Relaxed structures from a DFT study of a Si dangling bond (backed by three O) near the interface of SiO2 on Si(001) (model 4)

They can include metastable forms and reference structures, such as a clean host or a free molecule. Learned potentials proposed many of the starting structures, and made any amorphous part.

A reaction's end (H7O109Si165, net moment 1 μB), relaxed in HSE06:
281
Lattice="11.5491 0 0 0 11.5491 0 0.6552 -0.0234 34.7783" pbc="T T T"
Si 10.498 0.011 0.251
O 7.782 7.352 0.291
Si 6.168 11.209 0.374
O 9.936 1.497 0.558
Si 6.226 7.718 0.573
Si 1.324 3.951 0.813
Si 1.313 11.546 0.806
O 6.225 1.19 0.921
Si 10.487 4.2 0.949
O 5.568 6.342 1.113
Si 1.485 7.697 1.091
Si 10.647 7.708 1.102
O 9.71 10.744 1.405
O 5.911 3.768 1.697
Si 1.868 1.952 2.037
Si 9.83 2.265 2.034
Si 6 9.55 2.039
Si 5.973 2.195 2.189
Si 1.985 5.72 2.247
Si 1.936 9.697 2.193
Si 5.854 5.292 2.32
Si 9.949 5.906 2.376
Si 9.883 9.45 2.394
Si 3.907 1.885 3.348
Si 4.003 9.6 3.369
Si 7.929 1.947 3.46
Si 7.879 5.72 3.505
Si 7.84 9.514 3.533
Si 0.089 1.923 3.55
Si 3.923 5.632 3.592
Si 0.218 5.75 3.78
Si 0.199 9.633 3.762
Si 3.977 7.67 4.801
Si 3.996 11.522 4.766
Si 7.888 11.524 4.801
Si 3.921 3.706 4.895
Si 7.906 3.814 4.896
Si 7.811 7.619 4.904
Si 0.154 0.048 4.985
Si 0.144 3.776 5
Si 0.195 7.689 5.061
Si 5.931 11.542 6.15
Si 5.912 3.787 6.185
Si 5.873 7.657 6.217
Si 2.073 3.756 6.325
Si 9.765 3.808 6.317
Si 2.148 7.681 6.314
Si 9.742 7.658 6.276
Si 2.129 11.538 6.252
Si 9.746 11.529 6.268
Si 5.909 9.61 7.542
Si 5.931 1.886 7.573
Si 9.75 1.882 7.65
Si 2.107 5.723 7.626
Si 5.893 5.717 7.558
Si 9.764 5.744 7.634
Si 2.112 9.619 7.638
Si 9.752 9.589 7.61
Si 2.103 1.862 7.677
Si 7.815 5.739 8.935
Si 7.816 9.585 8.936
Si 4.042 1.901 8.991
Si 7.823 1.894 8.981
Si 11.692 1.87 8.986
Si 4.021 5.718 8.98
Si 11.707 5.736 8.958
Si 4.038 9.613 8.988
Si 11.694 9.582 8.957
Si 7.832 3.841 10.316
Si 11.696 3.818 10.325
Si 11.705 7.648 10.317
Si 4.028 7.651 10.322
Si 7.826 7.655 10.299
Si 4.032 11.538 10.348
Si 7.822 11.496 10.298
Si 11.67 11.497 10.328
Si 4.032 3.819 10.365
Si 2.066 11.5 11.645
Si 2.073 3.814 11.681
Si 5.958 3.844 11.727
Si 9.757 3.85 11.675
Si 2.09 7.626 11.665
Si 5.94 7.64 11.704
Si 9.759 7.65 11.653
Si 5.954 11.53 11.708
Si 9.726 11.515 11.665
Si 2.038 1.871 12.995
Si 9.69 1.916 13.001
Si 2.091 9.564 12.978
Si 5.915 9.582 13.02
Si 9.759 9.576 12.993
Si 6.015 1.916 13.06
Si 2.088 5.72 13.075
Si 5.968 5.745 13.129
Si 9.766 5.76 13.074
Si 4.021 1.811 14.25
Si 11.607 1.897 14.305
Si 7.841 9.614 14.344
Si 11.713 9.594 14.301
Si 11.694 5.773 14.432
Si 3.984 9.505 14.362
Si 7.89 2.001 14.543
Si 4.015 5.692 14.454
Si 7.893 5.782 14.531
Si 4.04 11.459 15.626
Si 11.689 11.52 15.631
Si 3.967 3.655 15.656
Si 11.595 3.787 15.703
Si 7.919 11.507 15.716
Si 3.973 7.629 15.8
Si 7.828 7.781 15.795
Si 11.696 7.753 15.751
Si 7.996 3.941 16.054
Si 2.006 3.364 16.829
Si 2.096 0.29 16.855
Si 5.967 0.041 16.972
Si 9.841 11.266 17.048
Si 5.904 7.601 17.142
Si 2.032 7.71 17.149
Si 9.773 8.155 17.062
O 6.773 3.997 17.177
O 2.032 1.83 17.402
Si 5.427 3.105 17.394
Si 9.951 3.971 17.397
O 5.938 1.577 17.486
O 9.84 9.712 17.591
H 5.949 6.258 17.771
O 1.977 4.338 18.119
O 2.142 10.891 18.161
O 9.921 0.737 18.325
O 6.025 10.631 18.294
O 9.751 7.21 18.389
Si 1.852 5.879 18.568
O 4.635 3.296 18.798
Si 5.564 9.17 18.837
Si 2.419 9.421 18.767
Si 10.351 5.8 18.938
Si 9.852 2.231 18.978
O 3.979 9.241 19.144
O 0.384 6 19.25
O 3.107 6.101 19.548
O 8.457 2.375 19.795
H 8.473 10.914 19.847
O 11.052 2.473 20.057
O 6.289 8.807 20.25
O 1.627 9.461 20.181
Si 4.583 2.801 20.342
O 9.648 5.547 20.377
H 7.955 10.801 20.365
O 6.04 2.258 20.725
O 5.418 6.365 20.699
O 0.912 0.449 20.796
O 3.621 1.582 20.809
Si 3.952 5.713 20.85
Si 7.561 2.429 21.132
O 4.125 4.133 21.133
Si 6.315 7.569 21.298
Si 11.698 1.755 21.355
Si 1.394 10.554 21.36
O 7.825 7.078 21.485
Si 9.289 6.44 21.685
Si 10.378 9.25 21.727
O 7.699 3.835 21.926
O 10.367 7.625 21.9
O 3.104 6.336 22.057
O 2.76 10.935 22.148
Si 3.635 0.766 22.25
O 7.997 1.292 22.201
O 1.001 2.825 22.237
O 10.585 1.151 22.343
O 11.796 9.87 22.29
H 4.996 0.388 22.623
O 9.123 9.851 22.578
O 5.694 7.968 22.733
O 9.315 5.497 23.01
Si 9.269 1.402 23.209
Si 8.433 4.179 23.326
O 3.037 1.763 23.394
Si 1.921 2.918 23.587
Si 2.849 5.976 23.595
O 9.311 2.908 23.81
O 2.568 4.394 23.769
O 1.556 6.847 24.041
Si 8.765 10.262 24.094
O 9.175 0.268 24.345
Si 5.394 7.544 24.259
O 4.197 6.458 24.377
O 7.185 10.151 24.361
O 7.353 4.456 24.495
O 1.065 2.637 24.942
O 6.743 6.934 24.934
O 9.576 9.252 25.039
O 5.05 8.873 25.118
Si 0.926 7.061 25.502
Si 7.244 5.577 25.641
Si 6.13 10 25.57
O 11.175 6.112 25.728
O 11.986 8.579 25.829
O 5.216 2.409 25.911
O 5.328 11.365 25.859
H 5.463 3.284 26.221
Si 10.499 9.044 26.335
O 8.655 5.701 26.393
Si 0.938 2.302 26.513
O 2.114 6.562 26.478
Si 5.507 1.113 26.811
O 11.271 1.276 26.77
O 6.144 5.132 26.76
Si 10.066 6.254 26.908
O 6.981 9.538 26.886
O 2.282 1.578 27.023
O 9.923 7.832 27.249
O 10.436 10.389 27.181
O 7.009 1.073 27.396
O 0.708 3.614 27.427
Si 10.665 0.264 27.868
O 2.697 10.685 27.937
Si 2.602 6.582 28.005
O 4.528 1.019 28.116
Si 5.726 5.916 28.127
O 4.134 6.102 28.131
Si 2.945 0.722 28.205
O 10.58 5.45 28.212
O 6.553 7.3 28.241
O 4.866 9.247 28.248
Si 6.436 8.915 28.274
O 9.346 0.957 28.459
O 2.47 8.105 28.503
Si 11.918 4.631 28.633
Si 7.826 1.348 28.748
Si 3.35 9.429 28.705
O 1.633 5.623 28.86
O 7.638 2.907 29.136
O 11.633 11.495 29.113
O 6.179 5.069 29.406
O 7.222 9.523 29.546
O 2.317 1.094 29.669
O 7.279 0.519 30.014
O 11.66 3.905 30.039
Si 6.738 3.763 30.156
Si 0.959 0.474 30.349
O 3.414 9.726 30.271
O 5.446 2.972 30.738
Si 7.309 10.629 30.737
H 7.088 6.868 30.788
O 11.635 1.562 31.151
O 7.654 4.245 31.399
O 1.318 10.808 31.361
Si 11.676 3.145 31.458
O 6.878 7.479 31.495
Si 2.534 9.772 31.604
O 8.665 10.566 31.632
O 6.027 10.538 31.711
O 2.013 8.298 32.038
Si 5.013 2.621 32.265
O 1.459 3.339 32.327
O 4.359 7.121 32.276
O 4.529 1.1 32.35
O 10.46 3.659 32.378
Si 5.913 7.017 32.696
O 3.583 10.262 32.725
Si 4.938 11.133 32.739
O 3.914 3.654 32.817
O 2.213 5.736 32.838
Si 2.87 7.208 32.89
Si 7.192 4.217 32.963
Si 9.213 10.315 33.139
O 6.324 2.87 33.19
O 6.256 5.512 33.179
O 9.55 8.736 33.193
Si 2.459 4.181 33.259
O 10.072 6.126 33.304
O 10.595 11.084 33.558
Si 10.022 4.527 33.679
O 8.455 4.181 33.943
O 6.163 8.034 33.934
Si 9.79 7.478 34.172
O 8.088 10.804 34.204
O 5.484 11.097 34.248
H 2.745 0.021 34.337
O 2.908 7.691 34.422

A reaction's end (H7O109Si165, net moment 1 μB), relaxed in HSE06:
281
Lattice="11.5491 0 0 0 11.5491 0 0.6552 -0.0234 34.7783" pbc="T T T"
Si 10.497 0.01 0.25
O 7.78 7.352 0.289
Si 6.167 11.209 0.373
O 9.935 1.497 0.557
Si 6.225 7.718 0.572
Si 1.323 3.951 0.812
Si 1.312 11.545 0.806
O 6.224 1.19 0.92
Si 10.486 4.199 0.948
O 5.567 6.342 1.113
Si 1.484 7.697 1.089
Si 10.646 7.708 1.102
O 9.709 10.743 1.405
O 5.91 3.768 1.696
Si 1.868 1.951 2.036
Si 9.829 2.264 2.033
Si 5.999 9.55 2.038
Si 5.973 2.195 2.189
Si 1.985 5.72 2.246
Si 1.935 9.696 2.193
Si 5.854 5.292 2.319
Si 9.948 5.905 2.376
Si 9.882 9.45 2.393
Si 3.907 1.884 3.348
Si 4.002 9.599 3.368
Si 0.089 1.922 3.55
Si 7.928 1.947 3.459
Si 7.878 5.72 3.505
Si 7.839 9.513 3.533
Si 3.922 5.631 3.591
Si 0.217 5.749 3.779
Si 0.198 9.633 3.762
Si 3.976 7.669 4.801
Si 3.995 11.521 4.766
Si 7.887 11.524 4.801
Si 3.92 3.706 4.895
Si 7.906 3.813 4.895
Si 7.81 7.619 4.904
Si 0.154 0.047 4.985
Si 0.143 3.776 5
Si 0.194 7.688 5.06
Si 5.93 11.541 6.15
Si 5.912 3.786 6.185
Si 5.873 7.656 6.217
Si 2.072 3.755 6.325
Si 9.764 3.807 6.317
Si 2.148 7.68 6.314
Si 9.742 7.657 6.276
Si 2.129 11.537 6.251
Si 9.745 11.528 6.268
Si 5.909 9.609 7.543
Si 5.93 1.885 7.573
Si 9.75 1.881 7.65
Si 2.107 5.722 7.626
Si 5.892 5.716 7.558
Si 9.764 5.743 7.634
Si 2.112 9.618 7.638
Si 9.752 9.588 7.61
Si 2.103 1.861 7.677
Si 7.814 5.738 8.935
Si 7.816 9.584 8.936
Si 4.041 1.9 8.991
Si 7.823 1.893 8.981
Si 11.692 1.869 8.986
Si 4.021 5.716 8.981
Si 11.707 5.734 8.959
Si 4.037 9.611 8.988
Si 11.693 9.581 8.957
Si 7.832 3.84 10.317
Si 11.697 3.816 10.325
Si 4.028 7.65 10.322
Si 11.705 7.646 10.318
Si 7.826 7.654 10.299
Si 4.032 11.537 10.348
Si 7.822 11.495 10.298
Si 11.67 11.496 10.328
Si 4.031 3.818 10.366
Si 2.065 11.499 11.646
Si 2.073 3.812 11.682
Si 5.958 3.842 11.727
Si 9.757 3.849 11.675
Si 2.089 7.625 11.667
Si 5.94 7.639 11.705
Si 9.759 7.649 11.653
Si 5.953 11.529 11.708
Si 9.726 11.514 11.666
Si 2.038 1.869 12.997
Si 9.691 1.915 13.001
Si 2.09 9.564 12.98
Si 5.914 9.581 13.02
Si 9.759 9.575 12.993
Si 6.014 1.915 13.061
Si 2.088 5.718 13.076
Si 5.967 5.743 13.128
Si 9.766 5.759 13.074
Si 4.022 1.809 14.253
Si 11.607 1.894 14.307
Si 7.841 9.613 14.343
Si 11.712 9.595 14.303
Si 11.694 5.771 14.434
Si 3.985 9.505 14.363
Si 7.891 2 14.543
Si 4.016 5.69 14.454
Si 7.893 5.779 14.53
Si 4.04 11.457 15.63
Si 11.685 11.519 15.638
Si 3.967 3.653 15.658
Si 11.595 3.785 15.704
Si 7.919 11.506 15.715
Si 3.974 7.628 15.8
Si 7.827 7.778 15.792
Si 11.697 7.752 15.752
Si 7.996 3.94 16.055
Si 2.006 3.363 16.83
Si 2.096 0.289 16.858
Si 5.97 0.041 16.973
Si 5.905 7.601 17.142
Si 9.771 8.149 17.058
Si 9.835 11.261 17.055
O 6.773 3.998 17.177
Si 2.035 7.711 17.151
O 2.032 1.83 17.404
Si 5.427 3.105 17.396
Si 9.951 3.965 17.399
O 5.94 1.577 17.487
O 9.833 9.705 17.589
H 5.95 6.26 17.773
O 1.977 4.338 18.12
O 2.144 10.891 18.164
O 9.911 0.728 18.335
O 6.041 10.633 18.298
O 9.748 7.203 18.384
Si 1.852 5.879 18.567
O 4.636 3.294 18.801
Si 5.574 9.172 18.838
Si 2.427 9.423 18.77
Si 10.35 5.796 18.939
Si 9.847 2.225 18.98
O 3.989 9.248 19.144
O 0.384 6 19.249
O 3.107 6.102 19.546
O 8.45 2.377 19.792
O 11.045 2.469 20.061
H 8.073 10.965 20.111
O 6.303 8.807 20.246
O 1.636 9.461 20.184
Si 4.582 2.802 20.346
H 10.179 9.621 20.324
O 9.651 5.549 20.38
O 6.038 2.261 20.734
O 5.416 6.37 20.697
O 0.913 0.449 20.793
O 3.619 1.583 20.814
Si 3.952 5.716 20.849
Si 7.561 2.431 21.133
O 4.124 4.136 21.133
Si 6.317 7.571 21.298
Si 11.699 1.752 21.355
Si 1.393 10.554 21.361
O 7.824 7.072 21.492
Si 9.292 6.443 21.687
Si 10.368 9.255 21.729
O 7.704 3.837 21.927
O 10.356 7.637 21.894
O 3.103 6.34 22.055
O 8.003 1.293 22.198
O 1.001 2.824 22.235
O 2.755 10.937 22.156
Si 3.633 0.767 22.254
O 10.591 1.146 22.347
O 11.784 9.87 22.271
H 4.994 0.387 22.627
O 9.12 9.869 22.57
O 5.692 7.972 22.731
O 9.322 5.499 23.011
Si 9.272 1.402 23.21
Si 8.439 4.181 23.326
O 3.037 1.766 23.398
Si 1.92 2.921 23.587
Si 2.848 5.979 23.593
O 9.317 2.909 23.809
O 2.567 4.396 23.767
O 1.555 6.85 24.039
Si 8.764 10.266 24.089
O 9.172 0.271 24.347
Si 5.394 7.546 24.257
O 4.197 6.46 24.374
O 7.184 10.151 24.359
O 7.358 4.457 24.495
O 1.062 2.642 24.941
O 6.743 6.935 24.929
O 9.577 9.253 25.029
O 5.05 8.874 25.118
Si 0.925 7.064 25.5
Si 7.244 5.579 25.639
Si 6.13 10.001 25.569
O 11.173 6.116 25.726
O 11.986 8.582 25.825
O 5.218 2.41 25.907
O 5.329 11.367 25.857
H 5.464 3.286 26.217
Si 10.498 9.047 26.328
O 8.653 5.706 26.394
Si 0.936 2.306 26.512
O 2.113 6.564 26.475
Si 5.507 1.115 26.808
O 11.268 1.282 26.769
O 6.143 5.134 26.757
Si 10.065 6.259 26.907
O 6.982 9.54 26.884
O 2.28 1.582 27.02
O 9.922 7.837 27.244
O 10.434 10.394 27.172
O 7.008 1.075 27.395
O 0.707 3.619 27.427
Si 10.664 0.266 27.864
O 2.697 10.689 27.933
Si 2.602 6.585 28.002
O 4.527 1.024 28.113
Si 5.726 5.918 28.124
O 4.133 6.104 28.128
Si 2.944 0.725 28.202
O 10.58 5.456 28.211
O 6.551 7.302 28.238
O 4.867 9.25 28.247
Si 6.436 8.917 28.273
O 9.345 0.957 28.458
O 2.47 8.108 28.498
Si 11.917 4.636 28.632
Si 7.825 1.349 28.748
Si 3.349 9.432 28.702
O 1.633 5.627 28.859
O 7.638 2.908 29.136
O 11.632 11.495 29.108
O 6.177 5.07 29.403
O 7.222 9.524 29.545
O 2.316 1.096 29.665
O 7.278 0.52 30.013
O 11.658 3.91 30.038
Si 6.736 3.765 30.154
Si 0.957 0.475 30.345
O 3.412 9.728 30.268
O 5.445 2.973 30.736
Si 7.308 10.63 30.736
H 7.096 6.863 30.794
O 11.633 1.564 31.146
O 7.651 4.248 31.397
O 1.317 10.809 31.358
Si 11.675 3.147 31.456
O 6.878 7.478 31.494
Si 2.533 9.774 31.601
O 8.664 10.567 31.632
O 6.026 10.538 31.709
O 2.012 8.299 32.036
O 4.529 1.1 32.348
Si 5.012 2.622 32.262
O 1.457 3.34 32.325
O 4.357 7.122 32.274
O 10.459 3.659 32.376
Si 5.911 7.017 32.695
O 3.582 10.264 32.722
Si 4.937 11.133 32.736
O 3.913 3.654 32.815
O 2.212 5.737 32.836
Si 2.868 7.209 32.888
Si 7.19 4.218 32.961
Si 9.212 10.315 33.138
O 6.323 2.871 33.187
O 6.254 5.513 33.179
O 9.549 8.736 33.192
Si 2.458 4.182 33.257
O 10.071 6.126 33.303
O 10.594 11.084 33.557
Si 10.021 4.527 33.678
O 8.454 4.182 33.941
O 6.162 8.034 33.933
Si 9.789 7.478 34.171
O 8.087 10.803 34.203
O 5.483 11.098 34.246
H 2.744 0.019 34.338
O 2.905 7.692 34.42
